Relaxed structures: C2/m Al2O3(100) on F-43m CdS(100)

2 cells of Al2O3(100) on 2 of CdS(100), with [010] along [001]; the film is strained by +4.5% and +1.0% in the plane and −3.0% along its normal. The learned potential PET-MAD placed the film on the substrate, for up to three pairs of terminations. DFT then relaxed up to 6 Å on each side of the interface, with the rest of the substrate held and the rest of the film rigid, and the same atoms of each slab alone.

The strained slab of C2/m Al2O3(100) alone (32 Al and 48 O atoms), relaxed in r2SCAN+rVV10:
80
Lattice="4.1451 4.1451 0 -4.1451 4.1451 0 0 0 33.6" pbc="T T F"
O 1.968 2.044 6.638
O 0.193 3.819 6.62
O 4.04 4.117 6.638
O 2.266 5.891 6.62
Al 0.041 1.898 6.872
Al 2.114 3.971 6.872
Al -0.989 5.001 7.362
Al 1.083 7.074 7.362
O -2.017 3.956 8.357
O 0.056 6.029 8.357
O 0.027 1.912 8.681
O 2.1 3.985 8.681
Al 1.09 2.922 9.634
Al 3.163 4.995 9.635
Al -2.084 4.024 10.221
Al -0.011 6.096 10.221
O -1.899 5.912 10.326
O 0.173 7.984 10.326
O -0.073 4.084 10.402
O 1.999 6.156 10.402
O -1.968 3.912 12.134
O 0.105 5.984 12.134
O -0.123 2.058 12.233
O 1.95 4.13 12.233
Al 0.052 3.954 12.295
Al 2.125 6.027 12.295
Al -3.117 5.049 12.968
Al -1.044 7.122 12.968
O -2.04 6.045 13.933
O 0.033 8.118 13.933
O -0.024 4.037 14.134
O 2.049 6.109 14.134
Al -1.02 2.961 15.101
Al 1.052 5.034 15.101
O 0.131 1.807 15.835
O 2.204 3.879 15.835
Al -2.118 6.126 15.772
Al -0.045 8.198 15.772
O -2.167 4.102 15.934
O -0.094 6.174 15.934
O -1.985 6.001 17.666
O 0.088 8.074 17.666
Al -2.037 3.971 17.827
O -0.14 4.147 17.765
Al 0.036 6.043 17.827
O 1.933 6.219 17.765
Al 1.012 2.994 18.5
Al 3.084 5.066 18.5
O 0.016 1.917 19.465
O 2.089 3.99 19.465
O -2.113 4.054 19.666
O -0.04 6.126 19.666
Al -1.037 5.051 20.633
Al 1.036 7.123 20.633
Al -0.062 1.997 21.304
Al 2.01 4.07 21.304
O 0.114 3.896 21.367
O 2.187 5.968 21.367
O 1.962 2.046 21.465
O 4.034 4.118 21.465
O 0.065 1.875 23.192
O 2.138 3.947 23.192
O -2.251 4.189 23.266
O -0.178 6.262 23.266
Al -2.066 6.076 23.381
Al 0.006 8.149 23.381
Al -1.097 3.034 23.966
Al 0.976 5.106 23.966
O -0.035 4.045 24.917
O 2.037 6.117 24.917
O -2.136 6.143 25.245
O -0.064 8.216 25.245
Al -3.163 5.097 26.239
Al -1.09 7.17 26.239
Al -0.048 4.055 26.727
Al 2.025 6.128 26.727
O -0.202 2.136 26.983
O -1.974 3.908 26.966
O 1.871 4.208 26.983
O 0.099 5.98 26.966

The interface (32 Al, 16 Cd, 48 O and 16 S atoms), relaxed in r2SCAN+rVV10:
112
Lattice="4.1451 4.1451 0 -4.1451 4.1451 0 0 0 60.48" pbc="T T F"
S 1.972 4.136 7.067
Cd 2.097 2.537 8.826
Cd 2.101 5.748 8.814
S 0.008 2.068 10.229
S 0.016 6.221 10.225
Cd -4.126 4.144 11.702
Cd -0.021 4.146 11.697
S -2.072 4.145 13.155
S 2.072 4.145 13.155
Cd -2.072 2.072 14.621
Cd 2.073 2.073 14.621
S 0 2.072 16.086
S 0 6.218 16.086
Cd 0 0 17.552
Cd 0 4.145 17.552
S -2.072 4.145 19.017
S 2.072 4.145 19.017
Cd -2.072 2.072 20.483
Cd 2.072 2.072 20.483
S 0 2.072 21.948
S 0 6.218 21.948
Cd 0 0 23.414
Cd 0 4.145 23.414
S -2.072 4.145 24.879
S 2.072 4.145 24.879
Cd 2.055 2.076 26.304
Cd 2.054 6.194 26.372
S 0.019 2.188 27.799
S -0.056 6.328 27.798
Cd -3.755 4.372 29.243
Cd -0.449 4.367 29.239
S -2.104 3.324 30.617
O -2.037 5.675 33.038
O -0.005 7.72 33.037
O -0.233 3.883 33.07
O 1.789 5.917 33.102
Al -2.194 3.735 33.208
Al -0.124 5.802 33.325
Al 0.928 2.688 33.814
Al 2.986 4.753 33.824
O -0.103 1.64 34.792
O 1.969 3.704 34.814
O -2.212 3.748 35.059
O -0.146 5.821 35.119
Al 0.933 6.838 36.045
Al -1.161 4.746 36.05
Al -0.176 1.709 36.658
Al 1.892 3.785 36.663
O 0 3.598 36.754
O 2.081 5.677 36.75
O -2.315 5.909 36.835
O -0.232 7.99 36.833
O -0.061 1.595 38.567
O 2.011 3.668 38.567
O -2.361 3.886 38.667
Al -2.186 5.783 38.728
O -0.289 5.959 38.667
Al -0.113 7.855 38.728
Al -1.21 2.733 39.401
Al 0.863 4.806 39.401
O -0.133 3.729 40.367
O 1.94 5.801 40.367
O -2.262 5.866 40.567
O -0.189 7.938 40.567
Al -3.258 4.79 41.534
Al -1.186 6.862 41.534
Al -0.211 3.809 42.206
Al 1.861 5.882 42.206
O -2.107 3.635 42.268
O -0.035 5.708 42.268
O -0.26 1.785 42.367
O 1.813 3.858 42.367
O -0.078 3.685 44.099
O 1.995 5.757 44.099
O 1.767 1.831 44.199
O 3.84 3.903 44.199
Al -0.13 1.655 44.26
Al 1.942 3.727 44.26
Al -1.227 4.822 44.933
Al 0.846 6.895 44.933
O -2.222 3.746 45.898
O -0.15 5.818 45.898
O -0.206 1.737 46.099
O 1.866 3.81 46.099
Al 0.87 2.734 47.066
Al 2.942 4.807 47.066
Al -2.3 3.826 47.738
Al -0.228 5.899 47.738
O -2.124 5.725 47.8
O -0.052 7.797 47.8
O -0.277 3.874 47.899
O 1.796 5.947 47.899
O -2.173 3.703 49.625
O -0.1 5.776 49.625
O -0.344 1.873 49.699
O 1.728 3.945 49.699
Al -0.16 3.76 49.814
Al 1.913 5.832 49.814
Al -3.335 4.862 50.399
Al -1.263 6.935 50.399
O -2.274 5.874 51.35
O -0.201 7.946 51.35
O -0.23 3.827 51.679
O 1.843 5.899 51.679
Al -1.256 2.781 52.672
Al 0.817 4.853 52.672
Al -2.286 5.884 53.16
Al -0.214 7.957 53.16
O -0.067 1.591 53.399
O 2.006 3.664 53.399
O -2.44 3.965 53.416
O -0.368 6.037 53.416
